Relaxed structures from a DFT study of C2H4 adsorbed on bare RuAl(110)

They can include metastable forms and reference structures, such as a clean host or a free molecule. Learned potentials proposed many of the starting structures, and made any amorphous part.

A slab (Al32C2H4Ru32), relaxed in r2SCAN+rVV10 with the first 32 atoms held:
70
Lattice="11.9071 0 0 -5.9535 8.4196 0 0 0 27" pbc="T T F"
Al 1.488 0 5
Al 4.465 0 5
Al 7.442 0 5
Al 10.419 0 5
Ru 0 2.105 5
Ru 2.977 2.105 5
Ru 5.954 2.105 5
Ru 8.93 2.105 5
Al -1.488 4.21 5
Al 1.488 4.21 5
Al 4.465 4.21 5
Al 7.442 4.21 5
Ru -2.977 6.315 5
Ru 0 6.315 5
Ru 2.977 6.315 5
Ru 5.954 6.315 5
Ru 0 0 7.105
Ru 2.977 0 7.105
Ru 5.954 0 7.105
Ru 8.93 0 7.105
Al -1.488 2.105 7.105
Al 1.488 2.105 7.105
Al 4.465 2.105 7.105
Al 7.442 2.105 7.105
Ru -2.977 4.21 7.105
Ru 0 4.21 7.105
Ru 2.977 4.21 7.105
Ru 5.954 4.21 7.105
Al -4.465 6.315 7.105
Al -1.488 6.315 7.105
Al 1.488 6.315 7.105
Al 4.465 6.315 7.105
Al 1.486 0.005 9.182
Al 4.465 0.001 9.185
Al 7.434 0.004 9.18
Al 10.425 0.011 9.182
Ru 0.001 2.116 9.193
Ru 2.969 2.117 9.194
Ru 5.958 2.113 9.188
Ru 8.931 2.107 9.193
Al -1.494 4.213 9.199
Al 1.502 4.22 9.202
Al 4.471 4.209 9.213
Al 7.44 4.212 9.207
Ru -2.979 6.315 9.194
Ru 0 6.311 9.193
Ru 2.979 6.321 9.194
Ru 5.953 6.315 9.19
Al 4.464 2.037 11.232
Al 4.453 6.351 11.244
Ru 0.006 0.012 11.28
Ru 8.919 0.016 11.267
Al -1.49 2.115 11.293
Al 1.51 2.107 11.302
Al 7.418 2.122 11.298
Ru 0.017 4.193 11.274
Ru 8.923 4.203 11.297
Al -1.482 6.288 11.3
Al 1.504 6.291 11.282
Al 7.417 6.284 11.289
Ru -2.994 8.383 11.274
Ru 0.014 8.394 11.28
Ru 5.909 4.181 11.359
Ru 3.029 4.191 11.453
C 4.413 4.807 13.111
H 5.443 4.332 13.262
H 4.436 5.832 13.493
C 3.302 4.011 13.576
H 3.505 3.002 13.915
H 2.527 4.516 14.143

A slab (Al32C2H4Ru32), relaxed in r2SCAN+rVV10 with the first 32 atoms held:
70
Lattice="11.9071 0 0 -5.9535 8.4196 0 0 0 27" pbc="T T F"
Al 1.488 0 5
Al 4.465 0 5
Al 7.442 0 5
Al 10.419 0 5
Ru 0 2.105 5
Ru 2.977 2.105 5
Ru 5.954 2.105 5
Ru 8.93 2.105 5
Al -1.488 4.21 5
Al 1.488 4.21 5
Al 4.465 4.21 5
Al 7.442 4.21 5
Ru -2.977 6.315 5
Ru 0 6.315 5
Ru 2.977 6.315 5
Ru 5.954 6.315 5
Ru 0 0 7.105
Ru 2.977 0 7.105
Ru 5.954 0 7.105
Ru 8.93 0 7.105
Al -1.488 2.105 7.105
Al 1.488 2.105 7.105
Al 4.465 2.105 7.105
Al 7.442 2.105 7.105
Ru -2.977 4.21 7.105
Ru 0 4.21 7.105
Ru 2.977 4.21 7.105
Ru 5.954 4.21 7.105
Al -4.465 6.315 7.105
Al -1.488 6.315 7.105
Al 1.488 6.315 7.105
Al 4.465 6.315 7.105
Al 10.421 0.001 9.185
Ru 0.001 2.109 9.194
Ru 2.979 2.097 9.195
Ru 5.952 2.105 9.191
Ru 8.928 2.106 9.194
Al -1.494 4.207 9.198
Al 1.504 4.2 9.204
Al 4.47 4.21 9.212
Al 7.438 4.208 9.207
Ru -2.977 6.311 9.193
Ru 0.001 6.304 9.193
Ru 2.969 6.304 9.194
Ru 5.957 6.306 9.188
Al -4.473 8.415 9.18
Al -1.483 8.408 9.183
Al 1.486 8.416 9.181
Al 4.453 2.065 11.247
Al 4.461 6.384 11.234
Ru 0.017 0.024 11.284
Ru 8.915 0.043 11.269
Al -1.48 2.131 11.299
Al 1.503 2.133 11.282
Al 7.413 2.137 11.291
Ru 0.013 4.228 11.275
Ru 8.924 4.216 11.296
Al -1.49 6.307 11.291
Al 1.513 6.314 11.304
Al 7.417 6.294 11.296
Ru -2.994 8.402 11.268
Ru 0.007 8.408 11.276
Ru 5.907 4.239 11.355
Ru 3.033 4.228 11.458
C 4.404 3.612 13.12
H 5.435 4.082 13.267
H 4.42 2.586 13.5
C 3.297 4.414 13.58
H 3.503 5.424 13.919
H 2.517 3.914 14.145

A slab (Al32C2H4Ru32), relaxed in r2SCAN+rVV10 with the first 32 atoms held:
70
Lattice="11.9071 0 0 -5.9535 8.4196 0 0 0 27" pbc="T T F"
Al 1.488 0 5
Al 4.465 0 5
Al 7.442 0 5
Al 10.419 0 5
Ru 0 2.105 5
Ru 2.977 2.105 5
Ru 5.954 2.105 5
Ru 8.93 2.105 5
Al -1.488 4.21 5
Al 1.488 4.21 5
Al 4.465 4.21 5
Al 7.442 4.21 5
Ru -2.977 6.315 5
Ru 0 6.315 5
Ru 2.977 6.315 5
Ru 5.954 6.315 5
Ru 0 0 7.105
Ru 2.977 0 7.105
Ru 5.954 0 7.105
Ru 8.93 0 7.105
Al -1.488 2.105 7.105
Al 1.488 2.105 7.105
Al 4.465 2.105 7.105
Al 7.442 2.105 7.105
Ru -2.977 4.21 7.105
Ru 0 4.21 7.105
Ru 2.977 4.21 7.105
Ru 5.954 4.21 7.105
Al -4.465 6.315 7.105
Al -1.488 6.315 7.105
Al 1.488 6.315 7.105
Al 4.465 6.315 7.105
Ru -0.002 2.098 9.194
Ru 2.977 2.109 9.193
Ru 5.956 2.104 9.194
Ru 8.931 2.105 9.191
Al -1.494 4.21 9.214
Al 1.474 4.2 9.2
Al 4.471 4.206 9.199
Al 7.444 4.208 9.208
Ru -2.981 6.306 9.188
Ru 0.008 6.303 9.194
Ru 2.976 6.303 9.193
Ru 5.953 6.312 9.193
Al -4.457 8.416 9.18
Al -1.489 8.418 9.185
Al 1.491 8.415 9.182
Al 4.458 8.409 9.182
Al 10.431 2.07 11.245
Al -1.487 6.383 11.232
Ru 2.963 0.025 11.28
Ru 5.969 0.038 11.274
Al 1.474 2.127 11.282
Al 4.457 2.133 11.3
Al 7.467 2.136 11.29
Ru 2.957 4.228 11.273
Ru 5.96 4.217 11.297
Al -4.443 6.299 11.298
Al 1.466 6.315 11.302
Al 4.466 6.305 11.292
Ru -5.943 8.404 11.266
Ru 2.971 8.409 11.28
Ru -2.932 4.24 11.36
Ru -0.051 4.229 11.453
C -1.439 3.62 13.109
H -2.472 4.091 13.26
H -1.459 2.597 13.498
C -0.331 4.422 13.572
H -0.538 5.431 13.908
H 0.443 3.921 14.144

A slab (Al32C2H4Ru32), relaxed in rev-vdW-DF2 with the first 32 atoms held:
70
Lattice="11.9714 0 0 -5.9857 8.465 0 0 0 27.1458" pbc="T T F"
Al 1.496 0 5.027
Al 4.489 0 5.027
Al 7.482 0 5.027
Al 10.475 0 5.027
Ru 0 2.116 5.027
Ru 2.993 2.116 5.027
Ru 5.986 2.116 5.027
Ru 8.978 2.116 5.027
Al -1.496 4.233 5.027
Al 1.496 4.233 5.027
Al 4.489 4.233 5.027
Al 7.482 4.233 5.027
Ru -2.993 6.349 5.027
Ru 0 6.349 5.027
Ru 2.993 6.349 5.027
Ru 5.986 6.349 5.027
Ru 0 0 7.143
Ru 2.993 0 7.143
Ru 5.986 0 7.143
Ru 8.978 0 7.143
Al -1.496 2.116 7.143
Al 1.496 2.116 7.143
Al 4.489 2.116 7.143
Al 7.482 2.116 7.143
Ru -2.993 4.233 7.143
Ru 0 4.233 7.143
Ru 2.993 4.233 7.143
Ru 5.986 4.233 7.143
Al -4.489 6.349 7.143
Al -1.496 6.349 7.143
Al 1.496 6.349 7.143
Al 4.489 6.349 7.143
Al 1.494 0.008 9.223
Al 4.489 0.003 9.228
Al 7.476 0.005 9.222
Al 10.481 0.013 9.226
Ru 0.001 2.131 9.243
Ru 2.985 2.131 9.242
Ru 5.991 2.126 9.236
Ru 8.979 2.122 9.242
Al -1.501 4.238 9.239
Ru -2.996 6.349 9.244
Ru 0.001 6.345 9.243
Ru 5.987 6.35 9.237
Ru 2.994 6.354 9.241
Al 1.516 4.243 9.252
Al 4.494 4.234 9.259
Al 7.475 4.236 9.252
Ru 0.012 0.011 11.322
Ru 8.963 0.016 11.309
Al 4.489 2.039 11.309
Ru 0.01 4.215 11.318
Ru 8.974 4.225 11.335
Al 4.478 6.395 11.31
Ru -3.014 8.426 11.315
Ru 0.018 8.435 11.32
Al -1.498 2.119 11.379
Al 1.52 2.122 11.385
Al 7.458 2.132 11.382
Ru 5.939 4.203 11.405
Al -1.491 6.326 11.385
Al 1.516 6.319 11.368
Al 7.454 6.315 11.373
Ru 3.052 4.213 11.501
C 4.43 4.811 13.184
H 5.465 4.332 13.331
C 3.312 4.014 13.638
H 4.454 5.843 13.572
H 3.507 2.993 13.973
H 2.529 4.519 14.209

A slab (Al32C2H4Ru32), relaxed in vdW-DF2 with the first 32 atoms held:
70
Lattice="12.2309 0 0 -6.1155 8.6486 0 0 0 27.7344" pbc="T T F"
Al 1.528 0 5.136
Al 4.586 0 5.136
Al 7.644 0 5.136
Al 10.702 0 5.136
Ru 0 2.162 5.136
Ru 3.058 2.162 5.136
Ru 6.116 2.162 5.136
Ru 9.173 2.162 5.136
Al -1.529 4.324 5.136
Al 1.529 4.324 5.136
Al 4.586 4.324 5.136
Al 7.644 4.324 5.136
Ru -3.058 6.487 5.136
Ru 0 6.487 5.136
Ru 3.058 6.487 5.136
Ru 6.116 6.487 5.136
Ru 0 0 7.298
Ru 3.058 0 7.298
Ru 6.116 0 7.298
Ru 9.173 0 7.298
Al -1.528 2.162 7.298
Al 1.529 2.162 7.298
Al 4.586 2.162 7.298
Al 7.644 2.162 7.298
Ru -3.058 4.324 7.298
Ru 0 4.324 7.298
Ru 3.058 4.324 7.298
Ru 6.116 4.324 7.298
Al -4.586 6.487 7.298
Al -1.528 6.487 7.298
Al 1.529 6.487 7.298
Al 4.586 6.487 7.298
Al 1.521 0.002 9.427
Al 4.594 0.003 9.427
Ru -0.002 2.173 9.433
Ru 3.058 2.173 9.446
Ru 6.119 2.17 9.433
Ru 9.174 2.159 9.435
Al -1.54 4.326 9.434
Al 7.656 4.323 9.434
Ru -3.058 6.49 9.435
Ru -0.003 6.478 9.433
Ru 3.058 6.475 9.446
Ru 6.118 6.476 9.433
Al 1.522 8.646 9.428
Al 4.595 8.647 9.427
Al 1.553 4.327 9.464
Al 4.562 4.322 9.464
Ru 0 0 11.581
Ru 6.115 0 11.578
Ru 9.174 0.01 11.56
Al 1.536 2.163 11.582
Al 4.588 2.162 11.581
Al 7.643 2.162 11.614
Al 10.702 2.16 11.615
Ru -3.058 4.324 11.592
Ru -0.018 4.322 11.555
Ru 6.135 4.326 11.555
Al -4.586 6.489 11.615
Al -1.527 6.485 11.614
Al 1.527 6.488 11.581
Al 4.579 6.485 11.582
Ru -3.057 8.639 11.56
Ru 3.057 4.325 11.851
C 2.482 3.929 14.114
C 3.636 4.716 14.114
H 2.55 2.87 14.321
H 4.601 4.271 14.317
H 1.516 4.374 14.319
H 3.568 5.775 14.322

A slab (Al32C2H4Ru32), relaxed in RPBE with the first 32 atoms held:
70
Lattice="12.0857 0 0 -6.0428 8.5458 0 0 0 27.405" pbc="T T F"
Al 1.51 0 5.075
Al 4.532 0 5.075
Al 7.554 0 5.075
Al 10.575 0 5.075
Ru 0 2.137 5.075
Ru 3.022 2.137 5.075
Ru 6.043 2.137 5.075
Ru 9.064 2.137 5.075
Al -1.51 4.273 5.075
Al 1.51 4.273 5.075
Al 4.532 4.273 5.075
Al 7.554 4.273 5.075
Ru -3.022 6.41 5.075
Ru 0 6.41 5.075
Ru 3.022 6.41 5.075
Ru 6.043 6.41 5.075
Ru 0 0 7.212
Ru 3.022 0 7.212
Ru 6.043 0 7.212
Ru 9.064 0 7.212
Al -1.51 2.137 7.212
Al 1.51 2.137 7.212
Al 4.532 2.137 7.212
Al 7.554 2.137 7.212
Ru -3.022 4.273 7.212
Ru 0 4.273 7.212
Ru 3.022 4.273 7.212
Ru 6.043 4.273 7.212
Al -4.532 6.41 7.212
Al -1.51 6.41 7.212
Al 1.51 6.41 7.212
Al 4.532 6.41 7.212
Al 1.502 0.001 9.323
Al 4.538 0.002 9.321
Ru -0.001 2.146 9.322
Ru 3.019 2.142 9.329
Ru 6.045 2.143 9.319
Ru 9.065 2.133 9.321
Al -1.519 4.274 9.333
Al 7.562 4.272 9.332
Ru -3.022 6.413 9.321
Ru -0.002 6.403 9.319
Ru 3.023 6.403 9.33
Ru 6.043 6.4 9.322
Al 1.505 8.544 9.322
Al 4.54 8.544 9.323
Al 1.529 4.276 9.353
Al 4.513 4.27 9.355
Ru -0.001 0 11.446
Ru 6.042 0.001 11.441
Ru 9.065 0.01 11.427
Al 1.523 2.14 11.444
Al 4.531 2.137 11.428
Ru -0.01 4.272 11.427
Ru 6.054 4.275 11.428
Al 1.511 6.413 11.428
Al 4.52 6.404 11.446
Ru -3.021 8.536 11.426
Al -1.51 2.138 11.457
Al 7.551 2.14 11.456
Ru -3.022 4.273 11.457
Al -4.533 6.409 11.456
Al -1.508 6.405 11.455
Ru 3.017 4.273 11.704
C 2.375 3.899 13.842
C 3.612 4.596 13.857
H 2.358 2.84 14.101
H 4.526 4.061 14.121
H 1.455 4.43 14.098
H 3.623 5.652 14.128
